Relaxed structures from a DFT study of the reaction N-H* + SiH2I2 → N-SiH2I* + HI (first ligand exchange) on β-Si3N4(0001) with 6.0 NH2 and 6.0 NH per nm²

They can include metastable forms and reference structures, such as a clean host or a free molecule. Learned potentials proposed many of the starting structures, and made any amorphous part.

A slab (H46IN69Si46), relaxed in r2SCAN+rVV10 with the first 60 atoms held:
162
Lattice="13.1581 0 0 -6.5791 11.3953 0 0 0 25" pbc="T T F"
H 10.907 0.976 6
H 6.859 1.361 6
H 1.971 1.461 6
H 4.328 4.775 6
H 0.28 5.159 6
H 8.55 5.26 6
H -2.251 8.573 6
H 6.859 8.958 6
H 1.971 9.058 6
H 4.546 1.866 6.36
H -0.657 2.727 6.36
H 9.269 3.005 6.359
H -2.033 5.664 6.36
H 5.922 6.525 6.36
H 2.689 6.803 6.359
H 4.546 9.463 6.36
H -0.657 10.323 6.36
H -3.89 10.602 6.359
N 8.772 0 7.197
Si 10.487 0.212 7.197
Si 7.731 1.379 7.197
Si 1.52 2.207 7.197
N -0.203 2.392 7.197
N 4.609 2.426 7.197
N 8.752 2.779 7.197
N 2.193 3.798 7.197
Si 3.908 4.011 7.197
Si 1.152 5.177 7.197
Si 8.099 6.006 7.197
N -1.97 6.225 7.197
N 6.376 6.191 7.197
N 2.173 6.577 7.197
N -4.386 7.597 7.197
Si -2.672 7.809 7.197
Si 7.731 8.975 7.197
Si 1.52 9.804 7.197
N -0.203 9.989 7.197
N 4.609 10.023 7.197
N -4.406 10.375 7.197
N 4.386 0 8.649
N 10.985 1.02 8.649
N 1.97 1.372 8.649
N 6.783 1.406 8.649
Si 5.059 1.591 8.649
Si -1.152 2.42 8.649
Si 9.251 3.586 8.649
N -2.193 3.799 8.649
N 4.406 4.818 8.649
N 0.203 5.205 8.649
N 8.549 5.171 8.649
Si -1.52 5.389 8.649
Si 5.427 6.218 8.649
Si 2.672 7.384 8.649
N 4.386 7.597 8.649
N -2.173 8.617 8.649
N 1.97 8.969 8.649
N 6.782 9.003 8.649
Si 5.059 9.188 8.649
Si -1.152 10.017 8.649
Si -3.908 11.183 8.649
Si 10.492 0.201 10.102
Si 7.738 1.391 10.104
Si 1.505 2.207 10.102
N -0.22 2.392 10.095
N 4.619 2.413 10.095
N 8.76 2.792 10.094
N 2.192 3.798 10.13
Si 3.914 3.998 10.101
Si 1.158 5.188 10.102
Si 8.086 6.007 10.102
N -1.962 6.212 10.094
N 6.361 6.19 10.094
N 2.182 6.59 10.094
N -4.385 7.597 10.13
Si -2.664 7.798 10.103
Si 7.739 8.987 10.101
Si 1.504 9.804 10.1
N -0.22 9.988 10.095
N 4.616 10.01 10.094
N -4.399 10.389 10.094
N 2.192 11.393 10.135
N 4.385 0.001 11.647
N 10.987 1.003 11.557
N 1.951 1.376 11.556
N 6.798 1.419 11.559
Si 5.078 1.586 11.557
Si -1.164 2.409 11.556
Si 9.246 3.602 11.556
N -2.193 3.799 11.648
N 4.41 4.802 11.555
N 0.216 5.222 11.557
N 8.531 5.175 11.556
Si -1.506 5.387 11.557
Si 5.419 6.205 11.556
Si 2.672 7.398 11.551
N -2.17 8.6 11.558
N 1.949 8.97 11.558
N 6.796 9.016 11.556
Si 5.078 9.186 11.553
Si -1.167 10.006 11.556
Si -3.913 11.199 11.557
N 4.389 7.598 11.65
N -0.155 2.423 12.935
N 4.564 2.453 12.936
N 8.752 2.725 12.935
N 6.423 6.218 12.937
N -2.017 6.254 12.938
N 2.194 6.509 12.939
N -0.161 10.023 12.937
N 4.562 10.058 12.932
N -4.407 10.323 12.938
Si 10.476 0.237 13.026
Si 7.717 1.369 13.032
Si 1.538 2.207 13.021
Si 3.899 4.021 13.016
Si 1.143 5.154 13.019
Si 8.119 6.006 13.022
Si -2.681 7.827 13.025
Si 7.724 8.96 13.02
Si 1.529 9.821 13.009
N 8.771 0 13.202
N 2.195 3.797 13.181
N 8.77 7.597 13.184
H 4.162 1.82 13.626
H 9.5 2.695 13.627
H -0.5 3.091 13.623
H -2.424 5.621 13.626
H 2.988 6.393 13.573
H 6.079 6.889 13.623
H 4.222 9.417 13.642
H -3.65 10.277 13.62
H -0.51 10.687 13.628
H 1.814 7.892 14.205
N 10.92 1.145 14.421
N 6.72 1.304 14.427
N 2.1 1.379 14.428
N 4.332 4.935 14.419
N 0.148 5.104 14.428
N 8.677 5.176 14.428
N -2.251 8.73 14.43
N 1.995 8.885 14.397
N 6.718 8.901 14.431
H 1.797 0.427 14.57
H 11.896 1.354 14.565
H 6.051 2.038 14.597
H 8.358 4.23 14.579
H 5.312 5.134 14.562
H -0.515 5.854 14.563
H -1.28 8.943 14.603
H 6.108 9.691 14.587
H 7.129 0.949 15.28
H 10.462 0.871 15.278
H 2.057 1.915 15.283
H 3.891 4.627 15.275
H 0.64 4.889 15.284
H 8.65 5.717 15.281
H -2.713 8.445 15.282
H 7.219 8.664 15.276
Si 2.283 9.267 16.01
H 3.231 10.391 16.16
H 2.766 8.072 16.735
I 0.272 10.014 17.288

A slab (H46IN69Si46), relaxed in r2SCAN+rVV10 with the first 60 atoms held:
162
Lattice="13.1581 0 0 -6.5791 11.3953 0 0 0 25" pbc="T T F"
H 10.907 0.976 6
H 6.859 1.361 6
H 1.971 1.461 6
H 4.328 4.775 6
H 0.28 5.159 6
H 8.55 5.26 6
H -2.251 8.573 6
H 6.859 8.958 6
H 1.971 9.058 6
H 4.546 1.866 6.36
H -0.657 2.727 6.36
H 9.268 3.005 6.359
H -2.033 5.664 6.36
H 5.922 6.525 6.36
H 2.69 6.803 6.359
H 4.546 9.463 6.36
H -0.657 10.323 6.36
H -3.89 10.602 6.359
N 8.772 0 7.197
Si 10.487 0.212 7.197
Si 7.731 1.378 7.197
Si 1.52 2.207 7.197
N -0.203 2.392 7.197
N 4.609 2.426 7.197
N 8.752 2.779 7.197
N 2.193 3.798 7.197
Si 3.908 4.011 7.197
Si 1.152 5.177 7.197
Si 8.099 6.006 7.197
N -1.97 6.225 7.197
N 6.376 6.19 7.197
N 2.173 6.577 7.197
N -4.386 7.597 7.197
Si -2.672 7.809 7.197
Si 7.731 8.975 7.197
Si 1.52 9.804 7.197
N -0.203 9.989 7.197
N 4.609 10.023 7.197
N -4.406 10.375 7.197
N 4.386 0 8.649
N 10.985 1.02 8.649
N 1.97 1.372 8.649
N 6.782 1.406 8.649
Si 5.059 1.591 8.649
Si -1.152 2.42 8.649
Si 9.251 3.586 8.649
N -2.193 3.798 8.649
N 4.406 4.818 8.649
N 0.203 5.205 8.649
N 8.549 5.171 8.649
Si -1.52 5.39 8.649
Si 5.427 6.218 8.649
Si 2.672 7.384 8.649
N 4.386 7.597 8.649
N -2.173 8.617 8.649
N 1.97 8.969 8.649
N 6.782 9.003 8.649
Si 5.059 9.188 8.649
Si -1.152 10.017 8.649
Si -3.908 11.183 8.649
Si 10.492 0.202 10.103
Si 7.737 1.391 10.104
Si 1.505 2.207 10.103
N -0.22 2.391 10.095
N 4.619 2.413 10.095
N 8.761 2.792 10.094
N 2.192 3.799 10.132
Si 3.914 3.998 10.102
Si 1.158 5.188 10.102
Si 8.086 6.007 10.102
N -1.962 6.212 10.095
N 6.36 6.191 10.094
N 2.181 6.59 10.094
N -4.386 7.597 10.13
Si -2.665 7.798 10.103
Si 7.739 8.987 10.101
Si 1.504 9.804 10.101
N -0.22 9.988 10.096
N 4.616 10.01 10.095
N -4.399 10.389 10.095
N 2.192 11.394 10.135
N 4.385 0.001 11.647
N 10.987 1.003 11.557
N 1.952 1.376 11.556
N 6.798 1.419 11.559
Si 5.078 1.586 11.557
Si -1.164 2.409 11.557
Si 9.246 3.602 11.556
N -2.193 3.799 11.648
N 4.409 4.803 11.555
N 0.215 5.223 11.557
N 8.531 5.175 11.556
Si -1.506 5.387 11.557
Si 5.419 6.206 11.556
Si 2.672 7.399 11.552
N -2.169 8.6 11.557
N 1.948 8.97 11.56
N 6.795 9.016 11.555
Si 5.078 9.186 11.554
Si -1.167 10.006 11.556
Si -3.913 11.199 11.556
N 4.388 7.599 11.651
N -0.155 2.424 12.935
N 4.563 2.453 12.936
N 8.752 2.725 12.935
N 6.423 6.217 12.938
N -2.017 6.254 12.938
N 2.193 6.511 12.94
N -0.161 10.023 12.937
N 4.562 10.058 12.933
N -4.407 10.323 12.938
Si 10.476 0.237 13.027
Si 7.717 1.37 13.032
Si 1.538 2.207 13.021
Si 3.899 4.021 13.017
Si 1.142 5.154 13.019
Si 8.118 6.006 13.022
Si -2.682 7.826 13.024
Si 7.724 8.96 13.019
Si 1.529 9.821 13.01
N 8.771 0.001 13.202
N 2.194 3.798 13.182
N 8.77 7.597 13.182
H 4.157 1.82 13.625
H 9.501 2.695 13.627
H -0.499 3.093 13.622
H -2.426 5.621 13.625
H 2.986 6.395 13.576
H 6.08 6.889 13.623
H 4.223 9.418 13.644
H -3.649 10.276 13.619
H -0.511 10.686 13.629
H 1.818 7.898 14.217
N 10.921 1.145 14.422
N 6.72 1.306 14.427
N 2.1 1.379 14.427
N 4.332 4.935 14.42
N 0.147 5.102 14.428
N 8.677 5.176 14.428
N -2.254 8.731 14.428
N 1.995 8.892 14.403
N 6.722 8.898 14.43
H 1.799 0.425 14.566
H 11.897 1.354 14.563
H 6.047 2.037 14.594
H 8.359 4.23 14.58
H 5.312 5.134 14.562
H -0.519 5.849 14.564
H -1.283 8.944 14.601
H 6.11 9.685 14.593
H 10.466 0.866 15.279
H 7.127 0.954 15.282
H 2.053 1.912 15.284
H 3.892 4.625 15.275
H 0.638 4.886 15.284
H 8.65 5.717 15.28
H -2.715 8.447 15.28
H 7.221 8.652 15.274
Si 2.248 9.289 16.02
H 3.165 10.438 16.18
H 2.743 8.108 16.761
I 0.203 9.994 17.267

A slab (H46IN69Si46), relaxed in r2SCAN+rVV10 with the first 60 atoms held:
162
Lattice="13.1581 0 0 -6.5791 11.3953 0 0 0 25" pbc="T T F"
H 10.907 0.976 6
H 6.859 1.361 6
H 1.971 1.461 6
H 4.328 4.775 6
H 0.28 5.159 6
H 8.55 5.26 6
H -2.251 8.573 6
H 6.859 8.958 6
H 1.971 9.058 6
H 4.546 1.866 6.36
H -0.657 2.727 6.36
H 9.269 3.005 6.359
H -2.033 5.664 6.36
H 5.922 6.525 6.36
H 2.689 6.803 6.359
H 4.546 9.463 6.36
H -0.657 10.323 6.36
H -3.89 10.602 6.359
N 8.772 0 7.197
Si 10.487 0.212 7.197
Si 7.731 1.379 7.197
Si 1.52 2.207 7.197
N -0.203 2.392 7.197
N 4.609 2.426 7.197
N 8.752 2.779 7.197
N 2.193 3.798 7.197
Si 3.908 4.011 7.197
Si 1.152 5.177 7.197
Si 8.099 6.006 7.197
N -1.97 6.225 7.197
N 6.376 6.191 7.197
N 2.173 6.577 7.197
N -4.386 7.597 7.197
Si -2.672 7.809 7.197
Si 7.731 8.975 7.197
Si 1.52 9.804 7.197
N -0.203 9.989 7.197
N 4.609 10.023 7.197
N -4.406 10.375 7.197
N 4.386 0 8.649
N 10.985 1.02 8.649
N 1.97 1.372 8.649
N 6.783 1.406 8.649
Si 5.059 1.591 8.649
Si -1.152 2.42 8.649
Si 9.251 3.586 8.649
N -2.193 3.799 8.649
N 4.406 4.818 8.649
N 0.203 5.205 8.649
N 8.549 5.171 8.649
Si -1.52 5.389 8.649
Si 5.427 6.218 8.649
Si 2.672 7.384 8.649
N 4.386 7.597 8.649
N -2.173 8.617 8.649
N 1.97 8.969 8.649
N 6.782 9.003 8.649
Si 5.059 9.188 8.649
Si -1.152 10.017 8.649
Si -3.908 11.183 8.649
Si 10.493 0.201 10.104
Si 7.738 1.39 10.103
Si 1.505 2.208 10.102
N -0.22 2.391 10.095
N 4.618 2.414 10.094
N 8.761 2.791 10.094
N 2.193 3.799 10.131
Si 3.914 3.999 10.101
Si 1.159 5.189 10.102
Si 8.087 6.006 10.102
N -1.961 6.212 10.094
N 6.362 6.19 10.093
N 2.183 6.59 10.094
N -4.385 7.597 10.13
Si -2.664 7.797 10.102
Si 7.739 8.987 10.102
Si 1.504 9.803 10.103
N -0.219 9.988 10.094
N 4.616 10.009 10.097
N -4.4 10.39 10.094
N 2.192 11.393 10.136
N 4.381 0.004 11.641
N 10.987 1.001 11.559
N 1.95 1.378 11.556
N 6.796 1.422 11.557
Si 5.076 1.587 11.554
Si -1.164 2.407 11.557
Si 9.248 3.601 11.556
N -2.191 3.799 11.647
N 4.412 4.801 11.555
N 0.218 5.227 11.559
N 8.532 5.174 11.555
Si -1.504 5.387 11.557
Si 5.421 6.204 11.555
Si 2.675 7.398 11.552
N 4.391 7.597 11.649
N -2.167 8.6 11.555
N 1.944 8.966 11.563
N 6.797 9.017 11.557
Si 5.079 9.185 11.558
Si -1.17 10.01 11.551
Si -3.916 11.201 11.555
N -0.156 2.426 12.935
N 4.563 2.449 12.937
N 8.758 2.724 12.936
N 6.425 6.218 12.937
N -2.017 6.253 12.937
N 2.205 6.51 12.944
N -0.165 10.044 12.929
N 4.556 10.053 12.935
N -4.406 10.325 12.936
Si 10.476 0.233 13.029
Si 7.72 1.37 13.026
Si 1.537 2.208 13.021
Si 3.901 4.019 13.017
Si 1.146 5.157 13.021
Si 8.121 6.006 13.02
Si -2.681 7.826 13.02
Si 7.726 8.961 13.022
Si 1.523 9.821 13.012
N 8.768 0.001 13.2
N 2.196 3.798 13.182
N -4.384 7.597 13.181
H 4.151 1.816 13.622
H 9.511 2.68 13.623
H -0.501 3.092 13.624
H -2.431 5.62 13.622
H 3.008 6.373 13.564
H 6.087 6.9 13.615
H -3.654 10.288 13.624
H -0.507 10.723 13.609
H 4.254 9.425 13.674
H 1.899 7.889 14.198
N 10.917 1.143 14.425
N 6.718 1.31 14.428
N 2.096 1.379 14.429
N 4.335 4.934 14.417
N 0.149 5.106 14.427
N 8.682 5.176 14.426
N -2.236 8.731 14.423
N 1.939 8.891 14.419
N 6.73 8.884 14.426
H 11.901 1.34 14.544
H 1.778 0.431 14.571
H 6.058 2.06 14.569
H 8.375 4.225 14.568
H 5.312 5.151 14.553
H -0.523 5.85 14.552
H -1.257 8.941 14.552
H 6.095 9.642 14.628
H 10.522 0.788 15.286
H 7.199 1.067 15.282
H 2.041 1.917 15.282
H 3.899 4.631 15.276
H 0.641 4.907 15.287
H 8.641 5.712 15.281
H -2.666 8.422 15.283
H 7.192 8.572 15.268
Si 1.876 9.294 16.053
H 1.157 10.564 16.295
H 1.293 8.194 16.854
I 4.101 9.669 17.12
